Relaxed structures: Fm-3m Ca(111) on Fm-3m PrH2(111)

1 cell of Ca(111) on 1 of PrH2(111), with [1-10] along [10-1]; the film is strained by −0.2% and −0.2% in the plane and +0.1% along its normal. The learned potential PET-MAD placed the film on the substrate, for up to three pairs of terminations. DFT then relaxed up to 6 Å on each side of the interface, with the rest of the substrate held and the rest of the film rigid, and the same atoms of each slab alone.

The interface (4 Ca, 8 H and 4 Pr atoms), relaxed in r2SCAN+rVV10:
16
Lattice="3.9185 0 0 -1.9592 3.3935 0 0 0 38.4" pbc="T T F"
H -0.004 2.262 7.478
Pr 1.957 3.391 8.421
H 1.95 1.128 9.195
H -0.001 0.001 10.762
Pr 1.96 1.13 11.643
H 0 2.262 12.5
H 1.958 1.131 14.054
Pr -0.002 2.263 14.871
H 3.917 0 15.714
H 0.008 2.257 17.28
Pr -1.948 3.386 18.089
H 1.967 1.126 18.87
Ca 1.968 1.124 21.201
Ca -1.945 3.381 24.458
Ca -0.004 2.257 27.675
Ca 1.953 1.135 30.821

The slab of Fm-3m PrH2(111) alone (8 H and 4 Pr atoms), relaxed in r2SCAN+rVV10:
12
Lattice="3.9185 0 0 -1.9592 3.3935 0 0 0 25.6" pbc="T T F"
H -0.004 2.262 7.002
Pr 1.957 3.391 7.945
H 1.95 1.128 8.719
H -0.001 0.001 10.286
Pr 1.96 1.13 11.166
H 0 2.262 12.024
H 1.953 1.136 13.562
Pr -0.006 2.267 14.391
H 3.913 0.005 15.205
H -0.006 2.268 16.813
Pr 3.913 0.005 17.499
H 1.954 1.136 18.447

The strained slab of Fm-3m Ca(111) alone (4 Ca atoms), relaxed in r2SCAN+rVV10:
4
Lattice="3.9185 0 0 -1.9592 3.3935 0 0 0 23.04" pbc="T T F"
Ca 1.949 1.098 6.786
Ca 1.956 3.372 9.915
Ca 0.006 2.248 13.109
Ca 1.962 1.126 16.254
